Relaxed point defects in Sn2MgO5 (Cmcm)

Each is one defect in a periodic cell, named by the atoms that it adds and removes. Nearby atoms may have rearranged, and its site needn't be the most stable one. Unless it was free, the lattice is the bulk crystal's, which may come from another functional.

Mg in place of one O atom (Mg11O49Sn20, charge +4), loosely relaxed in r2SCAN:
80
Lattice="0 0 -10.2142 0 10.3188 0 9.8542 5.1594 0" pbc="T T T"
O 1.962 1.997 -9.591
Sn 5.909 6.542 -9.561
Sn 9.848 6.607 -9.633
O 3.961 7.164 -9.563
O 7.878 7.157 -9.648
Sn 7.897 11.697 -9.615
O 5.941 12.314 -9.597
O 9.845 12.354 -9.582
Sn 1.975 6.583 -9.524
Sn 3.96 11.708 -9.529
O 5.881 4.626 -9.081
O 7.825 9.785 -9.083
O 9.836 15.016 -9.145
O 1.96 4.653 -9.024
O 3.972 9.786 -9.03
O 9.792 7.539 -7.776
Mg 7.834 8.351 -7.79
O 4 2.355 -7.665
Mg 2.034 3.249 -7.697
Mg 5.937 3.26 -7.677
O 5.977 7.448 -7.668
O 1.937 7.537 -7.653
Mg 4.003 8.391 -7.667
O 7.887 12.624 -7.721
Mg 9.849 13.611 -7.681
O 1.838 4.615 -6.306
O 7.971 9.575 -6.305
O 4.11 9.807 -6.31
O 5.985 4.624 -6.248
Sn 0.017 1.536 -5.977
Sn 7.869 11.499 -6.007
O 9.851 15.047 -6.018
O 1.973 2 -5.842
Sn 1.995 6.547 -5.842
Sn 5.926 6.557 -5.781
O 3.97 7.162 -5.783
Sn 3.985 11.733 -5.816
O 9.739 12.348 -5.79
O 6.046 12.355 -5.688
O 7.918 7.05 -5.598
O 3.96 3.175 -4.55
O 1.966 8.318 -4.566
Sn 2.009 3.769 -4.456
Sn 3.93 8.962 -4.466
O 0.041 2.948 -4.371
Sn 5.921 3.762 -4.41
O 5.906 8.323 -4.396
Sn -0.001 8.676 -4.406
Sn 7.883 8.867 -4.387
O 1.981 5.701 -3.976
O 3.815 10.885 -3.964
O 7.94 10.882 -4.045
O 6.007 5.725 -3.851
O 7.963 14.158 -3.811
O 2.034 2.882 -2.556
Mg 7.713 5.514 -2.564
Mg 2.024 7.049 -2.562
Mg 5.639 7.186 -2.555
O 7.913 7.787 -2.569
O 0.114 7.85 -2.554
O 3.842 8.039 -2.584
Mg 3.937 12.239 -2.558
Mg 7.839 12.225 -2.564
O 5.858 13.1 -2.579
Mg 0.154 2.198 -2.461
O 9.554 5.598 -1.576
O 6.173 5.642 -1.266
O 7.903 10.791 -1.259
O 2.056 5.72 -1.169
O 3.918 10.867 -1.181
O 5.874 8.267 -0.751
O 7.891 13.457 -0.769
O 0.016 3.152 -0.693
Sn 5.897 3.696 -0.679
Sn 2.027 3.812 -0.657
Sn 0.012 8.871 -0.733
Sn 7.835 8.891 -0.709
Sn 3.915 8.952 -0.674
O 3.948 3.152 -0.636
O 1.967 8.348 -0.614

Mg in place of one O atom (Mg11O49Sn20, charge +3, atomic moments summing to 0.6 μB), loosely relaxed in r2SCAN:
80
Lattice="0 0 -10.2142 0 10.3188 0 9.8542 5.1594 0" pbc="T T T"
O 3.958 7.144 -9.551
Sn 0 1.374 -9.509
O 1.979 2.011 -9.478
Sn 5.909 6.517 -9.521
Sn 1.996 6.583 -9.531
O 0 7.139 -9.488
O 7.877 7.171 -9.476
Sn 3.946 11.677 -9.521
Sn 7.858 11.743 -9.53
O 5.896 12.304 -9.549
O 5.848 4.594 -9.022
O 0 9.782 -8.98
O 4.004 9.753 -9.021
O 1.646 4.641 -8.937
O 8.208 9.801 -8.937
O 0.003 2.47 -7.667
Mg 0 4.627 -7.668
O 3.978 2.308 -7.623
Mg 2.163 3.137 -7.647
Mg 5.92 3.214 -7.634
O 1.981 7.46 -7.638
O 5.874 7.469 -7.624
Mg 7.69 8.296 -7.648
Mg 0 8.358 -7.643
Mg 3.932 8.373 -7.635
O 7.873 12.62 -7.636
O 1.595 4.647 -6.329
O 5.905 4.615 -6.259
O 0.002 9.731 -6.264
O 3.948 9.773 -6.26
O 8.259 9.806 -6.329
Sn 0 1.329 -5.899
O 1.92 2.05 -5.77
Sn 5.897 6.54 -5.75
O -0.001 7.171 -5.753
O 7.934 7.207 -5.777
Sn 1.969 6.605 -5.735
O 3.935 7.155 -5.719
Sn 3.958 11.698 -5.749
Sn 7.884 11.763 -5.735
O 5.918 12.314 -5.72
O 3.894 3.181 -4.482
O 5.962 8.341 -4.484
Sn 1.932 3.755 -4.415
Sn 5.9 3.764 -4.391
O 1.966 8.325 -4.397
Sn 3.956 8.925 -4.391
Sn 7.925 8.914 -4.415
Sn 0.001 8.959 -4.352
O 7.89 13.483 -4.399
O 9.852 5.809 -3.98
O 2.046 5.677 -3.931
O 5.952 5.7 -3.904
O 7.808 10.836 -3.931
O 3.904 10.859 -3.902
O 1.855 2.824 -2.57
O 7.997 7.982 -2.568
Mg -0.001 1.852 -2.451
Mg 1.999 7.081 -2.522
Mg 5.932 7.08 -2.528
O 0 7.977 -2.519
O 3.984 7.975 -2.538
Mg 3.925 12.24 -2.528
Mg 7.856 12.24 -2.522
O 5.873 13.134 -2.538
O 5.966 5.681 -1.164
O 3.891 10.841 -1.164
O 0.001 0.483 -1.137
O 2.021 5.656 -1.129
O 7.834 10.817 -1.127
Sn 5.891 3.749 -0.676
Sn 3.964 8.91 -0.676
O -0.001 3.088 -0.624
O 3.893 3.15 -0.637
Sn 1.938 3.738 -0.647
O 1.978 8.286 -0.638
O 5.96 8.309 -0.635
Sn 0.001 8.886 -0.634
Sn 7.916 8.898 -0.647
O 7.877 13.446 -0.636

Mg in place of one Sn atom (Mg11O50Sn19, charge -2), loosely relaxed in r2SCAN:
80
Lattice="0 0 -10.2142 0 10.3188 0 9.8542 5.1594 0" pbc="T T T"
O 1.973 2.044 -9.557
Sn 1.974 6.559 -9.552
O 0 7.117 -9.557
O 7.882 7.202 -9.556
Sn 7.879 11.717 -9.552
Mg 0 1.382 -9.548
Sn 5.961 6.576 -9.54
O 3.963 7.167 -9.543
Sn 3.893 11.736 -9.54
O 5.892 12.325 -9.543
O 1.966 4.643 -9.02
O 5.902 4.636 -9.031
O 3.95 9.796 -9.031
O 7.886 9.802 -9.02
O 9.853 14.948 -9.015
Mg 1.891 3.187 -7.695
Mg 5.909 3.216 -7.671
O 1.98 7.488 -7.66
Mg 7.964 8.345 -7.695
Mg 0 8.408 -7.694
Mg 3.944 8.376 -7.671
O 7.873 12.646 -7.66
O 3.947 2.338 -7.643
O -0.001 2.368 -7.596
O 5.906 7.497 -7.643
O 1.988 4.604 -6.289
O 5.924 4.618 -6.285
O 0.001 9.752 -6.264
O 3.929 9.778 -6.285
O 7.865 9.763 -6.289
Sn 0.001 1.394 -5.835
Sn 1.962 6.542 -5.799
Sn 5.908 6.56 -5.793
O 3.932 7.155 -5.763
Sn 3.945 11.719 -5.793
Sn 7.891 11.7 -5.8
O 5.922 12.314 -5.763
O 9.853 12.301 -5.763
O 1.989 1.988 -5.729
O 7.865 7.147 -5.729
O 3.96 3.164 -4.451
O 5.894 8.323 -4.452
O -0.001 3.178 -4.439
Sn 1.97 3.751 -4.42
Sn 5.923 3.761 -4.421
O 1.967 8.314 -4.447
Sn 0.001 8.941 -4.395
Sn 3.931 8.922 -4.421
Sn 7.883 8.91 -4.42
O 7.888 13.473 -4.448
O 9.853 5.728 -3.958
O 1.966 5.696 -3.931
O 5.884 5.698 -3.928
O 3.97 10.858 -3.928
O 7.888 10.856 -3.931
O 2.01 2.814 -2.575
O 3.927 7.983 -2.561
O 7.844 7.973 -2.575
O 5.928 13.142 -2.561
Mg 0 1.94 -2.522
Mg 1.947 7.092 -2.534
Mg 5.911 7.111 -2.549
O 0 7.984 -2.542
Mg 3.943 12.271 -2.549
Mg 7.907 12.251 -2.534
O 0.003 0.551 -1.222
O 2.019 5.667 -1.184
O 5.914 5.695 -1.189
O 7.838 10.825 -1.185
O 3.942 10.856 -1.188
O 0 3.222 -0.789
O 3.956 3.172 -0.695
Sn 1.944 3.722 -0.657
Sn 5.916 3.766 -0.675
O 1.978 8.297 -0.666
O 5.898 8.331 -0.695
Sn 3.939 8.927 -0.675
Sn 7.911 8.88 -0.657
O 7.876 13.456 -0.665
Sn 0.001 9.022 -0.628

Mg in place of one Sn atom (Mg11O50Sn19, charge -1, atomic moments summing to 0.9 μB), loosely relaxed in r2SCAN:
80
Lattice="0 0 -10.2142 0 10.3188 0 9.8542 5.1594 0" pbc="T T T"
O 1.968 2.041 -9.56
O 0 7.149 -9.551
O 7.886 7.199 -9.559
Mg 0 1.508 -9.475
Sn 1.993 6.549 -9.54
Sn 5.963 6.573 -9.533
O 3.967 7.166 -9.54
Sn 3.89 11.733 -9.532
Sn 7.861 11.708 -9.539
O 5.887 12.325 -9.54
O 9.853 15.036 -9.158
O 1.947 4.639 -9.015
O 5.906 4.633 -9.034
O 3.945 9.793 -9.034
O 7.904 9.798 -9.015
Mg 1.901 3.193 -7.68
Mg 5.896 3.223 -7.668
O 1.966 7.51 -7.673
Mg 0 8.432 -7.722
Mg 3.957 8.383 -7.668
Mg 7.952 8.351 -7.68
O 7.888 12.669 -7.673
O 3.931 2.339 -7.639
O -0.001 2.381 -7.57
O 5.922 7.498 -7.639
O 1.984 4.609 -6.287
O 5.93 4.622 -6.286
O -0.001 9.797 -6.286
O 3.923 9.782 -6.286
O 7.87 9.767 -6.287
Sn 0 1.42 -5.791
Sn 1.964 6.548 -5.81
Sn 5.905 6.558 -5.789
O -0.001 7.169 -5.785
O 3.93 7.16 -5.776
Sn 3.948 11.718 -5.788
Sn 7.888 11.706 -5.81
O 5.924 12.319 -5.776
O 1.985 1.983 -5.701
O 7.869 7.142 -5.702
O 1.964 8.316 -4.451
O 7.89 13.474 -4.451
O 0 3.161 -4.416
O 3.962 3.162 -4.448
Sn 1.982 3.754 -4.42
Sn 5.923 3.765 -4.425
O 5.892 8.321 -4.449
Sn 0 8.918 -4.427
Sn 3.932 8.926 -4.425
Sn 7.872 8.912 -4.42
O 0 0.526 -3.879
O 1.964 5.696 -3.941
O 5.875 5.697 -3.925
O 3.979 10.857 -3.924
O 7.89 10.854 -3.941
O 2 2.814 -2.565
Mg 5.908 7.107 -2.55
O 0 7.948 -2.561
O 3.926 7.984 -2.56
O 7.854 7.973 -2.565
O 5.928 13.142 -2.559
Mg -0.001 2.012 -2.524
Mg 1.981 7.074 -2.549
Mg 7.874 12.232 -2.549
Mg 3.946 12.268 -2.55
O 0.005 0.436 -1.265
O 2.004 5.668 -1.177
O 5.929 5.698 -1.184
O 7.853 10.826 -1.177
O 3.926 10.859 -1.184
O 0 3.162 -0.766
O 3.95 3.172 -0.689
Sn 1.946 3.725 -0.652
Sn 5.905 3.769 -0.679
O 1.985 8.285 -0.668
O 5.904 8.331 -0.689
Sn 0.001 8.855 -0.672
Sn 3.949 8.93 -0.679
Sn 7.908 8.883 -0.652
O 7.869 13.445 -0.669

Sn in place of one O atom (Mg10O49Sn21, charge +2), loosely relaxed in r2SCAN:
80
Lattice="0 0 -10.2142 0 10.3188 0 9.8542 5.1594 0" pbc="T T T"
O 1.949 1.99 -9.64
Sn 9.826 6.582 -9.562
O 3.925 7.155 -9.557
O 7.879 7.181 -9.587
O 5.859 12.321 -9.584
O 9.835 12.314 -9.56
Sn 1.95 6.539 -9.534
Sn 5.906 6.556 -9.525
Sn 3.917 11.723 -9.534
Sn 7.845 11.731 -9.529
O 1.994 4.607 -9.055
O 3.958 9.795 -9.069
O 9.841 14.968 -9.119
O 5.861 4.626 -9.04
O 7.852 9.803 -9.032
O 3.878 2.333 -7.675
O 0.016 2.372 -7.705
Mg 1.958 3.241 -7.686
Mg 5.891 3.217 -7.68
O 1.954 7.474 -7.68
O 5.906 7.51 -7.679
Mg 3.91 8.37 -7.678
Mg 7.856 8.408 -7.678
O 7.849 12.671 -7.684
Mg 9.846 13.53 -7.713
O 0.015 9.83 -6.421
O 1.896 4.594 -6.291
O 5.865 4.613 -6.32
O 3.929 9.779 -6.29
O 7.949 9.796 -6.305
Sn 9.821 6.557 -5.892
Sn 1.911 6.539 -5.797
Sn 5.897 6.539 -5.833
O 3.915 7.121 -5.804
O 7.869 7.17 -5.802
Sn 3.942 11.71 -5.818
Sn 7.896 11.737 -5.809
O 5.887 12.304 -5.788
O 9.838 12.396 -5.789
O 1.958 1.956 -5.707
Sn 1.959 3.713 -4.457
Sn 5.932 3.781 -4.465
O 1.963 8.257 -4.459
O 5.894 8.305 -4.502
Sn 3.935 8.833 -4.487
Sn 7.846 8.93 -4.467
O 7.862 13.453 -4.504
O 3.946 3.131 -4.399
O 9.821 8.163 -4.372
Sn 9.799 14.259 -4.445
O 5.941 5.707 -3.957
O 7.865 10.845 -3.951
O 1.911 5.623 -3.927
O 3.894 10.835 -3.9
O 1.934 2.609 -2.563
Mg 1.909 7.065 -2.59
Mg 5.886 7.093 -2.571
O 3.935 7.987 -2.563
O 7.788 8.044 -2.557
Sn 1.996 10.614 -2.584
Mg 7.911 12.257 -2.595
Mg 4.218 12.358 -2.574
O 6.002 13.191 -2.566
Mg 9.632 7.337 -2.481
O 9.823 13.105 -2.524
O 0.016 0.569 -1.297
O 3.775 10.842 -1.25
O 1.961 5.679 -1.198
O 5.922 5.717 -1.181
O 7.816 10.894 -1.186
O 3.94 3.135 -0.757
Sn 1.978 3.759 -0.688
Sn 5.911 3.792 -0.682
O 1.959 8.324 -0.665
O 9.826 8.358 -0.703
Sn 3.943 8.852 -0.657
Sn 7.825 8.979 -0.671
Sn 9.808 14.028 -0.693
O 5.892 8.322 -0.649
O 7.853 13.493 -0.608

Sn in place of one O atom (Mg10O49Sn21, charge +4), loosely relaxed in r2SCAN:
80
Lattice="0 0 -10.2142 0 10.3188 0 9.8542 5.1594 0" pbc="T T T"
O 1.95 2.024 -9.609
Sn 9.822 6.626 -9.578
O 3.902 7.186 -9.578
O 7.867 7.192 -9.605
Sn 3.904 11.739 -9.555
O 5.855 12.322 -9.626
Sn 1.943 6.556 -9.527
Sn 5.886 6.561 -9.543
Sn 7.848 11.754 -9.521
O 9.842 12.364 -9.529
O 5.853 4.633 -9.051
O 3.977 9.82 -9.123
O 2.043 4.638 -9.042
O 7.823 9.831 -9.021
O 9.843 15.028 -9.034
O 3.899 2.321 -7.676
O 0.018 2.423 -7.741
Mg 2.009 3.246 -7.722
Mg 5.877 3.229 -7.693
O 1.96 7.507 -7.666
O 5.898 7.503 -7.69
Mg 3.938 8.395 -7.709
Mg 7.8 8.422 -7.7
O 7.843 12.694 -7.665
Mg 9.845 13.576 -7.639
O 1.903 4.537 -6.294
O 5.858 4.592 -6.315
O 3.946 9.778 -6.294
O 7.951 9.763 -6.296
Sn 9.831 6.686 -5.955
O 0.013 9.891 -6.03
Sn 1.977 6.472 -5.848
Sn 5.911 6.52 -5.849
O 3.938 7.106 -5.804
O 7.882 7.147 -5.812
O 0 7.165 -5.828
Sn 3.947 11.708 -5.827
Sn 7.859 11.699 -5.836
O 1.954 1.925 -5.697
O 5.89 12.292 -5.742
Sn 5.933 3.777 -4.459
O 1.99 8.194 -4.47
O 5.915 8.292 -4.509
Sn 3.966 8.813 -4.511
O 7.897 13.469 -4.493
O 3.944 3.102 -4.395
Sn 1.973 3.699 -4.446
O 9.819 8.097 -4.365
Sn 0.024 8.71 -4.418
Sn 7.844 8.934 -4.447
O 5.99 5.703 -3.965
O 7.902 10.86 -3.959
O 1.906 5.611 -3.947
O 3.815 10.804 -3.896
Sn 1.921 10.709 -2.721
O 1.909 2.605 -2.565
Mg 1.995 7.022 -2.579
Mg 5.894 7.089 -2.579
O 3.929 7.988 -2.591
Mg 7.871 12.245 -2.57
Mg 4.221 12.34 -2.579
O 6.002 13.178 -2.572
O 7.794 8.066 -2.545
O 9.816 13.125 -2.533
Mg 9.634 7.418 -2.423
O 0.104 0.566 -1.307
O 3.514 10.806 -1.332
O 1.945 5.683 -1.186
O 5.894 5.718 -1.193
O 7.828 10.908 -1.171
O 3.935 3.101 -0.78
Sn 1.987 3.777 -0.663
Sn 5.911 3.798 -0.69
O 1.931 8.346 -0.736
O 5.872 8.334 -0.673
O 9.829 8.385 -0.669
Sn 3.921 8.854 -0.69
Sn 7.801 8.999 -0.654
O 7.871 13.519 -0.615
Sn 9.813 14.055 -0.63

Sn in place of one O atom (Mg10O49Sn21, charge +6), loosely relaxed in r2SCAN:
80
Lattice="0 0 -10.2142 0 10.3188 0 9.8542 5.1594 0" pbc="T T T"
O 1.954 1.918 -9.703
O 3.813 7.168 -9.63
O 0.088 7.261 -9.645
O 5.89 12.323 -9.56
Sn 1.929 6.41 -9.464
Sn 5.87 6.544 -9.51
Sn 9.816 6.689 -9.482
O 7.864 7.18 -9.528
Sn 3.949 11.721 -9.521
Sn 7.888 11.758 -9.526
O 0.007 9.903 -9.263
O 3.929 9.794 -9.085
O 1.969 4.504 -9.044
O 5.83 4.626 -9.024
O 7.957 9.829 -9.025
O 3.863 2.296 -7.664
O 0.073 2.423 -7.694
Mg 2.021 3.154 -7.697
Mg 5.862 3.233 -7.665
O 1.941 7.441 -7.674
O 5.795 7.516 -7.67
Mg 3.886 8.43 -7.663
Mg 7.754 8.445 -7.679
Mg 0.001 8.495 -7.702
O 7.948 12.708 -7.671
O 1.904 4.433 -6.28
O 5.721 4.633 -6.31
O 8.023 9.783 -6.303
O 3.914 9.8 -6.231
O 9.833 15.046 -6.028
Sn 1.957 6.347 -5.93
Sn 9.806 6.689 -5.924
O 7.861 7.171 -5.854
Sn 7.847 11.708 -5.852
Sn 5.865 6.552 -5.828
O 0.094 7.174 -5.756
Sn 3.923 11.729 -5.796
O 5.87 12.316 -5.793
O 3.793 7.186 -5.682
O 1.929 1.881 -5.606
O 5.907 8.311 -4.563
O 7.848 13.472 -4.567
Sn 5.905 3.804 -4.463
Sn 3.979 8.863 -4.45
Sn 7.833 8.95 -4.455
O 3.936 3.112 -4.384
Sn 1.966 3.682 -4.392
O 9.808 8.123 -4.364
Sn 9.791 13.836 -4.414
O 1.924 5.671 -3.985
O 6.024 5.723 -3.968
O 7.801 10.871 -3.983
O 1.89 8.981 -3.935
O 3.753 10.842 -3.795
O 1.938 2.531 -2.555
Mg 5.925 7.067 -2.562
O 4.005 7.961 -2.583
Mg 7.803 12.194 -2.572
Mg 4.236 12.396 -2.557
O 9.746 12.954 -2.585
O 6.01 13.221 -2.573
Mg 2 7.024 -2.546
Mg 9.637 7.365 -2.498
O 7.787 8.069 -2.549
Sn 2.143 10.494 -2.484
O 0.184 0.32 -2.04
O 3.768 10.825 -1.28
O 1.932 5.663 -1.16
O 5.926 5.72 -1.163
O 1.97 8.775 -1.151
O 7.821 10.886 -1.16
Sn 9.793 14.022 -0.799
O 3.954 3.108 -0.738
Sn 1.997 3.705 -0.701
Sn 5.919 3.801 -0.667
O 9.827 8.239 -0.701
Sn 7.824 8.978 -0.652
O 5.908 8.303 -0.582
Sn 3.987 8.83 -0.648
O 7.87 13.509 -0.609

Sn in place of one O atom (Mg10O49Sn21, charge +3, atomic moments summing to 0.7 μB), loosely relaxed in r2SCAN:
80
Lattice="0 0 -10.2142 0 10.3188 0 9.8542 5.1594 0" pbc="T T T"
O 1.949 2.012 -9.621
Sn 9.825 6.605 -9.573
O 3.913 7.17 -9.564
O 7.874 7.188 -9.6
O 5.858 12.323 -9.601
O 9.84 12.339 -9.55
Sn 1.947 6.548 -9.529
Sn 5.896 6.558 -9.536
Sn 3.91 11.734 -9.539
Sn 7.849 11.745 -9.525
O 3.972 9.808 -9.096
O 9.837 14.999 -9.08
O 2.016 4.624 -9.046
O 5.857 4.63 -9.043
O 7.838 9.819 -9.03
O 3.886 2.328 -7.67
O 0.015 2.409 -7.73
Mg 1.985 3.249 -7.7
Mg 5.886 3.221 -7.684
O 1.952 7.491 -7.673
O 5.906 7.506 -7.686
Mg 3.921 8.38 -7.694
Mg 7.828 8.421 -7.693
O 7.85 12.681 -7.674
Mg 9.844 13.563 -7.673
O 1.893 4.57 -6.286
O 5.868 4.602 -6.317
O 3.935 9.774 -6.293
O 7.964 9.78 -6.3
O 0.015 9.862 -6.257
Sn 9.826 6.63 -5.943
Sn 1.935 6.514 -5.816
Sn 5.9 6.53 -5.843
O 3.923 7.113 -5.809
O 7.876 7.154 -5.805
Sn 3.946 11.702 -5.821
Sn 7.882 11.72 -5.817
O 5.889 12.294 -5.77
O 9.844 12.376 -5.79
O 1.955 1.937 -5.702
Sn 5.933 3.777 -4.461
O 1.976 8.222 -4.461
O 5.902 8.298 -4.511
Sn 3.947 8.823 -4.498
Sn 7.843 8.928 -4.461
O 7.871 13.452 -4.495
O 3.946 3.115 -4.401
Sn 1.967 3.699 -4.449
O 9.821 8.114 -4.373
Sn 9.839 14.073 -4.42
O 5.956 5.704 -3.964
O 7.872 10.845 -3.952
O 1.909 5.609 -3.936
O 3.858 10.822 -3.895
O 1.929 2.6 -2.562
Mg 1.943 7.043 -2.587
Mg 5.89 7.089 -2.577
O 3.936 7.988 -2.576
O 7.792 8.052 -2.554
Sn 1.97 10.663 -2.649
Mg 7.89 12.25 -2.584
Mg 4.213 12.357 -2.572
O 5.997 13.186 -2.565
Mg 9.634 7.372 -2.453
O 9.822 13.101 -2.527
O 0.072 0.565 -1.3
O 3.644 10.828 -1.28
O 1.956 5.684 -1.193
O 5.911 5.718 -1.187
O 7.821 10.902 -1.179
O 3.938 3.122 -0.761
Sn 1.983 3.773 -0.674
Sn 5.913 3.797 -0.684
O 1.946 8.335 -0.701
O 5.884 8.328 -0.66
O 9.829 8.371 -0.694
Sn 3.933 8.85 -0.673
Sn 7.813 8.99 -0.666
Sn 9.811 14.036 -0.665
O 7.861 13.507 -0.614

Sn in place of one O atom (Mg10O49Sn21, charge +5, atomic moments summing to 0.7 μB), loosely relaxed in r2SCAN:
80
Lattice="0 0 -10.2142 0 10.3188 0 9.8542 5.1594 0" pbc="T T T"
O 1.955 1.972 -9.686
Sn 9.837 6.62 -9.596
O 0.07 7.224 -9.611
O 3.832 7.194 -9.625
O 7.882 7.166 -9.576
O 5.867 12.318 -9.563
Sn 1.947 6.444 -9.458
Sn 5.885 6.553 -9.532
Sn 3.92 11.728 -9.548
Sn 7.861 11.745 -9.52
O 3.925 9.802 -9.109
O 0.01 9.856 -9.118
O 2.01 4.54 -9.038
O 5.806 4.633 -9.034
O 7.919 9.823 -9.022
O 0.043 2.378 -7.751
O 3.864 2.295 -7.676
Mg 1.993 3.153 -7.712
Mg 5.851 3.222 -7.684
O 1.954 7.464 -7.666
O 5.836 7.504 -7.684
Mg 3.918 8.429 -7.688
Mg 7.823 8.407 -7.703
O 7.923 12.69 -7.666
Mg 9.853 13.622 -7.657
O 1.893 4.462 -6.295
O 5.769 4.613 -6.32
O 3.928 9.781 -6.255
O 8.023 9.758 -6.31
Sn 9.828 6.67 -5.956
O 0.007 9.868 -6.043
Sn 1.97 6.373 -5.918
Sn 7.846 11.684 -5.852
Sn 5.885 6.537 -5.843
O 7.879 7.14 -5.843
O 0.079 7.165 -5.769
Sn 3.916 11.71 -5.812
O 5.869 12.289 -5.793
O 1.938 1.917 -5.678
O 3.837 7.159 -5.716
O 5.928 8.298 -4.575
O 7.849 13.452 -4.573
Sn 5.904 3.781 -4.471
Sn 3.996 8.848 -4.464
Sn 7.855 8.928 -4.461
O 3.933 3.111 -4.412
Sn 1.962 3.699 -4.411
O 9.817 8.108 -4.376
Sn 9.804 13.846 -4.422
O 1.921 5.685 -3.988
O 6.004 5.703 -3.978
O 1.946 8.725 -3.986
O 7.837 10.853 -3.979
O 3.743 10.819 -3.84
O 1.937 2.681 -2.553
Mg 2.009 7.059 -2.565
Mg 5.942 7.057 -2.576
O 4.052 7.96 -2.578
O 7.804 8.057 -2.553
Mg 7.798 12.202 -2.575
Mg 4.166 12.389 -2.577
O 5.983 13.196 -2.576
Mg 9.679 7.398 -2.47
Sn 2.011 10.472 -2.541
O 9.695 13.07 -2.55
O 0.13 0.512 -1.469
O 3.682 10.829 -1.311
O 1.952 5.723 -1.153
O 5.935 5.714 -1.177
O 1.949 8.741 -1.157
O 7.805 10.891 -1.162
O 3.948 3.12 -0.748
Sn 1.993 3.76 -0.704
Sn 5.905 3.796 -0.674
O 9.833 8.344 -0.691
Sn 3.983 8.852 -0.68
Sn 7.832 8.979 -0.654
Sn 9.781 14.03 -0.693
O 5.91 8.318 -0.582
O 7.851 13.504 -0.565
